Relaxed point defects in TiSn4O10 (P-1)

Each is one defect in a periodic cell, named by the atoms that it adds and removes. Nearby atoms may have rearranged, and its site needn't be the most stable one. Unless it was free, the lattice is the bulk crystal's, which may come from another functional.

One interstitial F atom (FO160Sn64Ti16, charge +1), loosely relaxed in r2SCAN:
241
Lattice="9.4778 11.3571 -0.0197 14.19 -5.6795 0.0124 0.0023 8.7547 -13.1382" pbc="T T T"
Sn 7.095 5.902 -13.094
Sn 16.55 5.916 -13.12
Sn 4.663 8.65 -13.122
Sn 9.492 8.751 -13.115
Sn 7.193 11.673 -13.07
O 12.731 4.238 -12.352
O 3.26 9.905 -12.374
O 7.964 9.909 -12.398
O 12.721 9.912 -12.374
O 17.457 9.916 -12.376
O 8.015 15.598 -12.385
O 12.726 15.584 -12.382
O 17.477 15.587 -12.371
O 8.573 7.085 -12.265
O 13.309 7.082 -12.278
O 3.839 12.761 -12.285
O 8.628 12.808 -12.271
O 13.308 12.765 -12.296
O 18.045 12.759 -12.296
O 8.586 18.443 -12.305
O 3.809 7.034 -12.244
O 6.122 5.808 -11.291
O 10.856 5.805 -11.317
O 15.586 5.801 -11.31
O 0.914 8.589 -11.279
O 5.618 8.591 -11.289
O 10.37 8.595 -11.261
O 15.109 8.585 -11.286
O 6.155 11.503 -11.317
O 10.866 11.488 -11.329
O 15.593 11.486 -11.337
O 20.332 11.478 -11.334
O 5.659 14.265 -11.298
O 10.396 14.278 -11.282
O 15.111 14.274 -11.294
O 19.853 14.265 -11.291
O 10.854 17.154 -11.343
Ti 14.209 12.694 -10.553
Ti 18.946 12.682 -10.552
Ti 9.477 18.368 -10.552
Sn 11.833 4.169 -10.512
Ti 4.736 7.009 -10.495
Ti 9.466 6.995 -10.521
Ti 14.197 7.012 -10.528
Ti 18.928 7.02 -10.521
Sn 2.373 9.848 -10.522
Sn 7.097 9.839 -10.53
Sn 11.837 9.846 -10.527
Sn 16.569 9.846 -10.537
Ti 9.512 12.701 -10.511
Sn 7.125 15.523 -10.544
Sn 11.846 15.534 -10.531
Sn 16.579 15.523 -10.537
O 3.821 5.436 -9.762
O 8.562 5.426 -9.761
O 13.291 5.433 -9.765
O 3.843 11.108 -9.788
O 8.574 11.104 -9.797
O 13.289 11.113 -9.794
O 18.042 11.099 -9.797
O 22.764 11.108 -9.775
O 8.103 13.876 -9.753
O 12.823 13.881 -9.756
O 17.556 13.879 -9.769
O 12.811 2.522 -9.734
O 3.353 8.202 -9.738
O 8.07 8.193 -9.747
O 12.816 8.2 -9.743
O 17.557 8.203 -9.74
O 0.914 6.923 -8.777
O 5.638 6.927 -8.763
O 10.374 6.922 -8.768
O 15.11 6.922 -8.772
O 5.651 12.603 -8.784
O 10.394 12.589 -8.779
O 15.112 12.598 -8.803
O 19.863 12.595 -8.8
O 6.197 4.104 -8.692
O 10.939 4.088 -8.676
O 15.674 4.092 -8.675
O 6.213 9.765 -8.691
O 10.951 9.764 -8.688
O 15.67 9.753 -8.717
O 20.422 9.751 -8.697
O 10.953 15.443 -8.697
Sn 14.19 10.933 -7.951
Sn 16.573 13.784 -7.969
Sn 11.841 2.405 -7.913
Sn 0.005 5.271 -7.907
Sn 4.725 5.276 -7.905
Sn 9.47 5.267 -7.895
Sn 14.198 5.269 -7.905
Sn 2.377 8.09 -7.918
Sn 7.115 8.082 -7.919
Sn 11.848 8.079 -7.92
Sn 16.573 8.089 -7.921
Sn 4.741 10.949 -7.919
Sn 9.462 10.928 -7.932
Sn 18.964 10.933 -7.947
Sn 7.129 13.755 -7.933
Sn 11.86 13.763 -7.935
O 17.527 12.15 -7.178
O 12.739 0.766 -7.076
O 3.82 3.61 -7.099
O 8.551 3.6 -7.097
O 13.292 3.599 -7.094
O 8.017 6.445 -7.081
O 12.752 6.445 -7.079
O 3.284 6.454 -7.084
O 17.489 6.456 -7.084
O 3.834 9.282 -7.104
O 8.564 9.269 -7.107
O 13.289 9.28 -7.099
O 18.014 9.302 -7.092
O 8.029 12.118 -7.103
O 12.773 12.134 -7.082
O 8.564 14.965 -7.114
O 15.174 10.781 -6.165
O 6.17 2.299 -6.107
O 10.904 2.299 -6.061
O 15.643 2.308 -6.058
O 5.644 5.157 -6.062
O 6.189 7.982 -6.068
O 10.917 7.978 -6.07
O 15.653 7.983 -6.066
O 20.383 7.986 -6.069
O 10.363 10.814 -6.074
O 19.818 10.842 -6.054
O 10.886 13.649 -6.114
O 15.095 -0.525 -6.036
O 10.37 5.147 -6.038
O 15.103 5.153 -6.046
O 19.839 5.152 -6.05
Sn 16.63 12.005 -5.385
Sn 4.737 3.501 -5.262
Sn 9.467 9.15 -5.252
Sn 11.781 12.019 -5.265
Sn 9.473 14.844 -5.261
Sn 11.821 0.667 -5.227
Sn 16.548 0.675 -5.221
Sn 9.456 3.474 -5.239
Sn 14.195 3.483 -5.239
Sn 7.088 6.342 -5.231
Sn 16.56 6.348 -5.235
Sn 21.295 6.343 -5.241
Sn 11.83 6.352 -5.229
Sn 4.742 9.162 -5.249
Sn 14.224 9.186 -5.249
Sn 18.93 9.165 -5.242
O 12.705 -1.021 -4.456
O 7.977 4.646 -4.466
O 3.277 4.694 -4.466
O 12.722 4.665 -4.466
O 17.462 4.67 -4.465
O 8.001 10.338 -4.481
O 12.745 10.374 -4.482
O 8.514 1.814 -4.371
O 13.284 1.831 -4.371
O 18.021 1.835 -4.368
O 3.631 1.974 -4.372
O 8.558 7.499 -4.383
O 13.304 7.532 -4.372
O 18.018 7.525 -4.37
O 17.43 10.378 -4.446
O 8.573 13.181 -4.394
O 5.644 0.534 -3.931
O 10.849 0.555 -3.404
O 15.578 0.559 -3.402
O 0.91 3.32 -3.382
O 5.618 3.297 -3.391
O 10.346 3.305 -3.366
O 15.102 3.325 -3.378
O 6.121 6.211 -3.409
O 10.854 6.223 -3.413
O 15.596 6.242 -3.405
O 20.329 6.227 -3.415
O 5.655 8.993 -3.388
O 10.38 8.985 -3.393
O 15.127 9.04 -3.37
O 19.826 9.01 -3.377
O 10.86 11.898 -3.419
O 6.345 0.757 -2.674
Ti 4.583 1.768 -2.727
Sn 11.834 10.249 -2.653
Ti 14.185 -3.936 -2.602
Sn 11.827 -1.099 -2.614
Sn 16.553 -1.086 -2.628
Ti 9.463 1.71 -2.611
Ti 14.197 1.744 -2.615
Sn 7.094 4.557 -2.631
Sn 11.83 4.573 -2.635
Sn 16.569 4.578 -2.632
Ti 4.74 7.418 -2.625
Ti 9.456 7.403 -2.637
Ti 14.211 7.422 -2.622
Ti 18.962 7.391 -2.622
Sn 16.656 10.17 -2.581
Sn 7.119 10.252 -2.643
O 8.652 0.081 -1.851
O 13.291 0.158 -1.872
O 3.835 5.83 -1.878
O 8.565 5.818 -1.875
O 18.046 5.821 -1.881
O 13.296 5.851 -1.887
O 8.576 11.513 -1.888
O 12.804 -2.742 -1.821
O 3.838 0.188 -1.843
O 3.347 2.945 -1.818
O 8.039 2.904 -1.798
O 12.807 2.944 -1.831
O 17.544 2.939 -1.829
O 8.088 8.611 -1.842
O 12.832 8.645 -1.826
O 17.567 8.563 -1.781
O 0.905 1.665 -0.872
O 10.356 1.675 -0.863
O 15.094 1.665 -0.87
O 5.646 7.33 -0.88
O 10.374 7.348 -0.896
O 19.856 7.329 -0.88
O 15.102 7.351 -0.869
O 10.962 -1.168 -0.76
O 15.669 -1.17 -0.783
O 6.191 4.474 -0.79
O 10.952 4.517 -0.79
O 15.676 4.515 -0.792
O 20.414 4.505 -0.792
O 10.967 10.197 -0.797
O 6.216 -1.169 -0.733
F 5.513 1.77 -0.637
Sn 11.839 -2.847 0.006
Sn 14.195 -0.002 -0.007
Sn 11.838 2.839 -0.009
Sn 16.566 2.838 -0.014
Sn 4.735 5.673 -0.014
Sn 9.503 5.702 -0.013
Sn 14.201 5.677 -0.019
Sn 18.945 5.669 -0.014
Sn 7.112 8.513 -0.022
Sn 11.825 8.499 -0.02
Sn 9.484 11.354 -0.024

One interstitial F atom (FO80Sn32Ti8, charge +1), loosely relaxed in HSE06:
121
Lattice="9.4578 -5.6792 0.0118 9.4711 5.6783 -0.0092 0.011 2.6029 13.1172" pbc="T T T"
Sn 4.648 -0.098 0.046
Sn 14.181 0.011 0.026
Sn 11.809 2.835 0.02
Sn 9.496 -5.634 0.052
Sn 7.079 -2.84 0.08
Sn 11.83 -2.825 0.05
Sn 9.481 0.004 0.052
Sn 7.192 2.943 0.104
O 7.999 -4.497 0.828
O 3.256 1.166 0.804
O 7.971 1.185 0.778
O 12.704 1.167 0.8
O 3.795 -1.703 0.925
O 8.561 -1.65 0.91
O 13.298 -1.656 0.894
O 8.627 4.075 0.898
O 10.845 2.734 1.843
O 6.151 2.763 1.849
O 6.11 -2.94 1.877
O 10.844 -2.941 1.851
O 5.613 -0.166 1.874
O 10.365 -0.152 1.901
O 15.102 -0.155 1.88
O 0.927 -0.148 1.902
Ti 9.454 -1.739 2.648
Ti 14.195 -1.713 2.642
Sn 7.094 1.097 2.63
Sn 11.833 1.107 2.645
Sn 16.565 1.107 2.645
Ti 4.729 -1.725 2.683
Sn 2.367 1.116 2.655
Ti 9.507 3.954 2.665
O 8.549 -3.304 3.409
O 3.355 -0.526 3.446
O 8.075 -0.536 3.434
O 12.814 -0.535 3.428
O 3.823 2.379 3.379
O 8.574 2.368 3.378
O 13.277 2.378 3.404
O 8.089 5.147 3.411
O 5.632 -1.821 4.401
O 10.374 -1.832 4.389
O 6.184 1 4.44
O 5.638 3.856 4.367
O 10.402 3.853 4.381
O 1.467 1.022 4.484
O 10.94 1.006 4.475
O 15.649 1.029 4.46
Sn 11.839 -0.671 5.245
Sn 4.72 2.194 5.224
Sn 9.488 2.189 5.235
Sn 7.095 5.045 5.207
Sn 9.447 -3.471 5.266
Sn 7.102 -0.645 5.256
Sn 14.184 2.211 5.255
Sn 11.848 5.036 5.255
O 8.061 3.42 6.002
O 8.017 -2.272 6.095
O 12.752 -2.287 6.099
O 3.809 0.556 6.083
O 8.522 0.582 6.09
O 13.269 0.554 6.064
O 12.749 3.4 6.087
O 8.539 6.232 6.056
O 5.705 2.034 7.001
O 6.166 4.913 7.038
O 10.344 -3.611 7.12
O 6.171 -0.765 7.103
O 10.858 -0.776 7.068
O 10.357 2.097 7.116
O 15.111 2.089 7.096
O 10.896 4.917 7.092
Sn 7.148 3.266 7.78
Sn 7.08 -2.389 7.942
Sn 11.764 -2.399 7.914
Sn 9.457 0.433 7.929
Sn 14.192 0.442 7.895
Sn 4.753 0.451 7.926
Sn 11.826 3.306 7.932
Sn 9.439 6.085 7.91
O 3.266 1.638 8.697
O 7.954 1.649 8.733
O 12.734 1.648 8.703
O 17.444 1.605 8.709
O 8.541 -1.21 8.808
O 13.097 -1.093 8.786
O 8.509 4.433 8.778
O 13.3 4.485 8.796
O 5.646 3.165 9.215
O 10.845 3.18 9.746
O 10.836 -2.533 9.761
O 15.073 0.239 9.762
O 5.661 0.291 9.799
O 10.353 0.264 9.787
O 15.587 3.16 9.759
O 10.347 5.915 9.777
Ti 4.586 4.386 10.415
Ti 9.466 -1.362 10.548
Sn 2.358 1.495 10.518
Sn 11.818 1.527 10.523
Sn 16.553 1.494 10.535
O 6.331 3.364 10.461
Ti 9.456 4.324 10.537
Ti 14.205 4.351 10.538
Sn 7.18 1.429 10.594
O 12.814 -0.113 11.335
O 8.652 2.702 11.301
O 3.839 2.812 11.308
O 13.294 2.788 11.278
O 18.039 2.758 11.294
O 12.823 5.575 11.333
O 8.089 -0.175 11.392
O 8.044 5.53 11.358
O 10.391 -1.398 12.28
O 10.353 4.285 12.28
O 15.1 4.272 12.291
O 6.209 1.433 12.414
O 10.971 1.447 12.381
O 15.657 1.417 12.373
O 10.969 7.134 12.36
F 5.53 4.376 12.518

One interstitial F atom (FO80Sn32Ti8, charge -1), loosely relaxed in HSE06:
121
Lattice="9.4578 -5.6792 0.0118 9.4711 5.6783 -0.0092 0.011 2.6029 13.1172" pbc="T T T"
Sn 7.087 -2.831 0.009
Sn 14.189 -0.001 0.005
Sn 7.095 2.843 0.014
Sn 11.829 2.838 0.003
O 7.993 -4.497 0.79
O 8.556 -1.65 0.821
O 3.276 1.166 0.777
O 8.004 1.177 0.786
O 12.729 1.176 0.787
O 3.823 -1.661 0.861
O 13.29 -1.662 0.87
O 8.566 4.025 0.854
O 10.798 -3.026 1.688
O 6.11 -2.947 1.825
O 10.385 -0.166 1.833
O 6.127 2.728 1.826
O 10.847 2.724 1.818
O 10.37 5.506 1.849
O 5.645 -0.178 1.859
O 15.113 -0.165 1.856
Ti 9.514 -1.771 2.582
Ti 4.71 -1.734 2.622
Ti 14.182 -1.713 2.632
Sn 2.342 1.126 2.615
Sn 7.105 1.082 2.624
Sn 11.826 1.087 2.629
Sn 16.571 1.11 2.622
Ti 9.46 3.943 2.599
O 8.56 -3.31 3.381
O 8.114 -0.552 3.432
O 3.324 -0.528 3.387
O 12.847 -0.517 3.419
O 3.822 2.375 3.355
O 8.554 2.369 3.367
O 13.27 2.372 3.373
O 8.079 5.131 3.388
O 10.641 -1.971 4.014
O 5.589 -1.801 4.351
O 6.186 0.993 4.441
O 15.66 1.013 4.438
O 5.647 3.848 4.366
O 10.376 3.842 4.35
O 1.449 1.024 4.452
O 10.886 0.967 4.455
Sn 7.112 -0.681 5.229
Sn 4.726 2.2 5.217
Sn 9.445 2.211 5.228
Sn 14.205 2.204 5.232
Sn 7.116 5.042 5.222
Sn 11.83 5.027 5.204
Sn 9.461 -3.386 5.253
Sn 11.781 -0.685 5.254
O 7.704 -2.504 5.956
F 9.753 -1.397 5.987
O 3.818 0.541 6.038
O 13.315 0.516 5.989
O 12.744 3.39 6.041
O 8.587 6.23 6.021
O 12.701 -2.316 6.057
O 8.438 0.648 6.099
O 8.028 3.42 6.053
O 10.378 -3.603 7.112
O 6.166 -0.763 7.081
O 5.631 2.091 7.078
O 10.368 2.095 7.068
O 15.025 2.072 7.124
O 6.187 4.913 7.069
O 10.922 4.914 7.063
O 11.307 -0.496 7.36
Sn 7.049 -2.422 7.899
Sn 11.822 -2.381 7.936
Sn 4.727 0.42 7.895
Sn 9.509 0.38 7.863
Sn 14.143 0.38 7.879
Sn 7.106 3.267 7.894
Sn 11.828 3.28 7.894
Sn 9.469 6.097 7.875
O 8.584 -1.268 8.7
O 3.259 1.599 8.673
O 8.025 1.592 8.67
O 12.732 1.613 8.691
O 17.449 1.595 8.671
O 13.379 -1.31 8.787
O 8.566 4.446 8.755
O 13.294 4.445 8.758
O 10.854 -2.523 9.743
O 6.163 3.152 9.731
O 10.856 3.166 9.715
O 15.595 3.167 9.733
O 10.375 5.93 9.748
O 15.105 0.247 9.752
O 5.637 0.251 9.754
O 10.328 0.257 9.805
Ti 9.465 -1.323 10.509
Sn 2.378 1.512 10.508
Sn 7.127 1.497 10.492
Sn 11.827 1.518 10.502
Sn 16.566 1.505 10.505
Ti 4.788 4.349 10.505
Ti 9.472 4.358 10.504
Ti 14.208 4.352 10.512
O 8.058 -0.157 11.293
O 12.825 -0.122 11.282
O 3.843 2.77 11.258
O 8.579 2.767 11.252
O 13.298 2.779 11.26
O 18.024 2.759 11.26
O 8.081 5.546 11.305
O 12.818 5.553 11.302
O 10.376 -1.431 12.221
O 10.377 4.269 12.249
O 6.209 1.43 12.325
O 10.959 1.433 12.337
O 15.665 1.426 12.342
O 5.654 4.26 12.264
O 15.102 4.266 12.259
O 10.947 7.109 12.334
Sn 9.466 -3.068 13.123
Sn 11.863 -0.256 13.082
Sn 4.745 2.596 13.116
Sn 9.476 2.602 13.109

One interstitial F atom (FO80Sn32Ti8, atomic moments summing to 0.9 μB), loosely relaxed in HSE06:
121
Lattice="9.4578 -5.6792 0.0118 9.4711 5.6783 -0.0092 0.011 2.6029 13.1172" pbc="T T T"
Sn 9.488 -5.647 0.044
Sn 11.822 -2.825 0.048
Sn 4.633 -0.125 0.041
Sn 14.178 0.002 0.021
Sn 11.8 2.822 0.018
Sn 7.082 -2.849 0.075
Sn 9.481 0.005 0.056
Sn 7.183 2.934 0.092
O 8 -4.503 0.83
O 3.252 1.167 0.814
O 7.97 1.182 0.78
O 12.701 1.158 0.801
O 3.785 -1.726 0.944
O 8.56 -1.655 0.914
O 13.296 -1.656 0.906
O 8.614 4.069 0.903
O 10.841 2.729 1.846
O 6.155 2.766 1.849
O 6.113 -2.942 1.88
O 10.838 -2.939 1.853
O 0.921 -0.153 1.901
O 5.606 -0.171 1.872
O 10.362 -0.151 1.909
O 15.104 -0.154 1.878
Ti 9.45 -1.743 2.646
Ti 14.198 -1.713 2.642
Sn 7.089 1.096 2.625
Sn 11.834 1.105 2.645
Sn 16.567 1.105 2.648
Ti 4.727 -1.729 2.68
Sn 2.365 1.114 2.651
Ti 9.505 3.951 2.661
O 8.551 -3.304 3.414
O 3.352 -0.528 3.445
O 8.068 -0.537 3.431
O 12.814 -0.535 3.427
O 3.825 2.379 3.374
O 8.569 2.368 3.377
O 13.278 2.377 3.403
O 8.093 5.148 3.414
O 5.631 -1.818 4.402
O 10.373 -1.827 4.383
O 6.179 1.001 4.432
O 5.646 3.857 4.359
O 10.4 3.857 4.379
O 1.469 1.026 4.481
O 10.937 1.01 4.471
O 15.654 1.032 4.459
Sn 11.838 -0.665 5.245
Sn 4.719 2.2 5.22
Sn 9.486 2.193 5.234
Sn 7.106 5.049 5.211
Sn 9.46 -3.46 5.276
Sn 7.098 -0.64 5.255
Sn 14.186 2.214 5.257
Sn 11.848 5.039 5.255
O 13.266 0.565 6.05
O 8.067 3.421 6.005
O 8.017 -2.266 6.09
O 12.745 -2.289 6.074
O 3.813 0.556 6.078
O 8.52 0.584 6.082
O 12.746 3.405 6.084
O 8.557 6.239 6.059
O 10.835 -0.777 7.045
O 5.713 2.032 6.986
O 6.179 4.917 7.018
O 10.37 -3.593 7.122
O 6.169 -0.756 7.101
O 10.357 2.103 7.112
O 15.109 2.099 7.087
O 10.9 4.925 7.093
Sn 7.145 3.278 7.79
Sn 7.077 -2.383 7.938
Sn 11.798 -2.365 7.927
Sn 9.458 0.436 7.925
Sn 14.184 0.436 7.897
Sn 4.756 0.466 7.93
Sn 11.824 3.314 7.937
Sn 9.461 6.109 7.921
O 13.092 -1.06 8.721
O 3.262 1.635 8.692
O 7.968 1.645 8.722
O 17.477 1.637 8.704
O 12.721 1.671 8.702
O 8.539 -1.205 8.803
O 8.524 4.448 8.773
O 13.301 4.494 8.792
O 5.67 3.142 9.208
O 15.108 0.312 9.696
O 10.835 -2.532 9.765
O 5.66 0.285 9.801
O 10.345 0.262 9.787
O 10.838 3.184 9.751
O 15.595 3.188 9.757
O 10.359 5.918 9.785
O 6.408 3.321 10.443
Ti 9.473 -1.374 10.538
Sn 2.378 1.498 10.53
Sn 11.817 1.521 10.525
Sn 16.539 1.49 10.513
Ti 9.445 4.317 10.532
Ti 4.625 4.401 10.479
Ti 14.203 4.35 10.534
Sn 7.186 1.419 10.589
O 8.671 2.694 11.306
O 13.294 2.788 11.278
O 18.027 2.751 11.292
O 12.816 5.543 11.337
O 8.094 -0.183 11.39
O 12.785 -0.074 11.371
O 3.813 2.718 11.353
O 8.042 5.527 11.354
O 10.38 -1.406 12.285
O 10.345 4.285 12.287
O 15.102 4.263 12.296
O 6.223 1.42 12.425
O 15.651 1.409 12.368
O 10.959 1.456 12.392
O 10.945 7.109 12.363
F 5.537 4.341 12.541

One interstitial Cu atom (CuO80Sn32Ti8, charge +3), loosely relaxed in r2SCAN:
121
Lattice="9.4578 -5.6792 0.0118 9.4711 5.6783 -0.0092 0.011 2.6029 13.1172" pbc="T T T"
O 8.016 -4.511 0.807
O 3.289 1.131 0.767
O 8.05 1.143 0.801
O 12.709 1.148 0.809
O 3.847 -1.682 0.887
O 8.544 -1.656 0.855
O 8.538 3.996 0.858
O 13.175 -1.698 1.003
O 10.852 -2.997 1.791
O 6.171 -2.937 1.828
O 15.102 -0.174 1.833
O 6.174 2.726 1.775
O 10.827 2.759 1.779
O 10.347 5.504 1.844
O 5.657 -0.151 1.858
O 10.449 -0.25 1.915
Cu 11.836 -1.751 2.609
Ti 14.508 -1.762 2.619
Ti 4.785 -1.748 2.599
Ti 9.167 -1.734 2.596
Sn 2.404 0.941 2.579
Sn 7.108 1.094 2.616
Sn 16.572 1.092 2.616
Sn 11.813 1.239 2.646
Ti 9.433 3.93 2.601
O 3.763 2.433 3.313
O 8.568 -3.316 3.404
O 3.39 -0.59 3.431
O 8.046 -0.548 3.433
O 12.825 -0.51 3.431
O 8.557 2.341 3.371
O 13.338 2.361 3.376
O 8.044 5.11 3.382
O 10.51 -1.81 4.234
O 10.38 3.857 4.334
O 5.689 -1.819 4.363
O 1.512 1.025 4.417
O 6.171 1.035 4.428
O 15.661 1.003 4.432
O 5.676 3.832 4.363
O 10.934 1.042 4.458
Sn 4.693 2.203 5.244
Sn 9.461 2.234 5.25
Sn 14.242 2.239 5.247
Sn 11.842 5.01 5.231
Sn 9.53 -3.458 5.251
Sn 7.068 -0.619 5.288
Sn 11.822 -0.562 5.345
Sn 7.147 5.06 5.252
O 8.078 -2.253 6.044
O 12.73 -2.26 6.048
O 3.82 0.538 6.046
O 8.557 0.553 6.033
O 13.324 0.565 6.042
O 12.769 3.385 6.049
O 8.6 6.249 6.02
O 8.025 3.406 6.053
O 10.411 -3.603 7.088
O 6.171 -0.78 7.1
O 10.871 -0.786 7.101
O 5.646 2.079 7.067
O 10.402 2.061 7.071
O 15.157 2.072 7.071
O 6.183 4.915 7.056
O 10.904 4.895 7.054
Sn 7.12 -2.413 7.907
Sn 11.839 -2.405 7.93
Sn 4.738 0.421 7.911
Sn 9.457 0.435 7.911
Sn 14.225 0.432 7.912
Sn 7.09 3.279 7.897
Sn 11.838 3.276 7.896
Sn 9.485 6.095 7.891
O 3.281 1.602 8.677
O 7.991 1.6 8.663
O 12.739 1.593 8.658
O 17.481 1.596 8.676
O 8.565 4.433 8.745
O 8.555 -1.232 8.765
O 13.304 -1.238 8.755
O 13.288 4.445 8.759
O 10.846 -2.535 9.735
O 6.133 3.136 9.72
O 10.849 3.135 9.704
O 15.583 3.147 9.71
O 10.41 5.903 9.737
O 5.661 0.236 9.763
O 10.379 0.235 9.764
O 15.136 0.224 9.75
Ti 9.457 -1.356 10.486
Sn 2.379 1.499 10.503
Sn 7.13 1.495 10.505
Sn 11.837 1.501 10.486
Sn 16.552 1.511 10.505
Ti 4.782 4.311 10.472
Ti 9.492 4.331 10.469
Ti 14.216 4.346 10.484
O 8.101 -0.145 11.308
O 12.875 -0.111 11.277
O 3.829 2.779 11.258
O 8.578 2.76 11.267
O 13.271 2.762 11.255
O 18.002 2.766 11.262
O 8.122 5.564 11.261
O 12.853 5.561 11.302
O 10.401 4.248 12.246
O 10.358 -1.46 12.265
O 6.227 1.396 12.341
O 5.669 4.232 12.256
O 15.09 4.215 12.263
O 10.958 7.099 12.336
O 10.978 1.383 12.36
O 15.632 1.377 12.36
Sn 11.872 -0.356 12.992
Sn 7.172 5.382 13.036
Sn 7.086 -0.302 13.076
Sn 4.768 2.561 13.09
Sn 9.533 2.591 13.096
Sn 14.15 2.568 13.093
Sn 11.863 5.429 13.089
Sn 9.46 8.233 13.084

One interstitial Cu atom (CuO80Sn32Ti8, charge -1), loosely relaxed in r2SCAN:
121
Lattice="9.4578 -5.6792 0.0118 9.4711 5.6783 -0.0092 0.011 2.6029 13.1172" pbc="T T T"
Sn 4.752 -0.005 0.018
Sn 9.472 -0.009 0.004
Sn 14.231 0.014 0.005
Sn 7.019 2.765 0.012
Sn 11.897 2.811 0.004
O 17.267 1.106 0.735
O 7.947 1.097 0.77
O 3.306 1.186 0.79
O 12.759 1.152 0.794
Cu 9.737 -4.383 0.89
O 3.854 -1.66 0.87
O 8.587 -1.701 0.865
O 13.339 -1.655 0.855
O 8.48 3.805 1.021
O 10.882 -2.97 1.81
O 6.109 -2.915 1.842
O 6.068 2.688 1.827
O 10.896 2.731 1.814
O 5.647 -0.15 1.89
O 10.382 -0.155 1.865
O 15.089 -0.159 1.893
O 10.446 5.475 2.005
Ti 4.753 -1.741 2.622
Ti 9.449 -1.698 2.635
Ti 14.216 -1.726 2.64
Sn 7.118 1.115 2.643
Sn 11.839 1.105 2.629
Sn 16.537 1.102 2.634
Ti 9.537 3.982 2.648
Sn 2.466 1.084 2.656
O 8.574 -3.338 3.352
O 8.084 -0.558 3.405
O 12.814 -0.554 3.4
O 8.567 2.331 3.414
O 3.838 2.374 3.409
O 13.306 2.353 3.381
O 8.096 5.151 3.405
O 3.393 -0.554 3.451
O 5.666 -1.841 4.38
O 10.389 -1.844 4.372
O 5.671 3.843 4.37
O 10.401 3.832 4.412
O 1.522 1.031 4.481
O 6.209 1.006 4.468
O 10.954 1.002 4.465
O 15.679 1.01 4.475
Sn 9.473 -3.493 5.219
Sn 7.111 -0.67 5.224
Sn 11.853 -0.679 5.215
Sn 4.752 2.199 5.249
Sn 9.473 2.184 5.235
Sn 14.211 2.2 5.227
Sn 7.144 5.002 5.206
Sn 11.855 5.013 5.232
O 8.029 -2.31 6.038
O 8.56 0.525 6.04
O 13.298 0.531 6.034
O 8.591 6.2 6.023
O 12.764 -2.301 6.073
O 3.839 0.53 6.056
O 8.052 3.389 6.084
O 12.772 3.382 6.058
O 6.199 4.912 7.049
O 10.366 -3.599 7.091
O 6.187 -0.77 7.061
O 10.924 -0.764 7.056
O 5.676 2.077 7.085
O 10.392 2.08 7.087
O 15.123 2.09 7.072
O 10.919 4.907 7.075
Sn 7.125 -2.384 7.898
Sn 11.804 -2.4 7.907
Sn 4.76 0.412 7.896
Sn 9.472 0.413 7.885
Sn 14.216 0.419 7.871
Sn 7.108 3.291 7.912
Sn 11.846 3.276 7.892
Sn 9.476 6.093 7.888
O 3.301 1.613 8.645
O 17.424 1.565 8.615
O 8.569 -1.212 8.719
O 13.29 -1.233 8.735
O 8.023 1.624 8.672
O 12.754 1.608 8.663
O 13.28 4.464 8.738
O 8.54 4.473 8.814
O 10.895 -2.525 9.736
O 5.669 0.242 9.745
O 15.125 0.204 9.723
O 10.404 0.293 9.719
O 6.112 3.134 9.708
O 15.539 3.138 9.657
O 10.88 3.176 9.726
O 10.407 5.942 9.733
Sn 16.488 1.495 10.43
Ti 4.696 4.283 10.45
Ti 9.534 -1.269 10.55
Sn 2.428 1.489 10.471
Sn 7.122 1.511 10.498
Sn 11.863 1.51 10.497
Ti 9.55 4.333 10.505
Ti 14.212 4.336 10.486
O 8.467 -2.83 11.017
O 8.103 -0.081 11.324
O 12.863 -0.115 11.276
O 3.853 2.748 11.266
O 13.325 2.748 11.254
O 8.551 2.825 11.263
O 12.849 5.524 11.279
O 8.233 5.774 11.44
O 10.433 -1.285 12.176
O 5.639 4.25 12.227
O 15.096 4.287 12.233
O 6.222 1.449 12.339
O 10.991 1.468 12.347
O 10.399 4.267 12.278
O 11.042 7.071 12.307
O 15.729 1.455 12.356
Sn 9.153 7.655 12.692
Sn 7.078 -0.225 13.118
Sn 11.933 -0.205 13.101
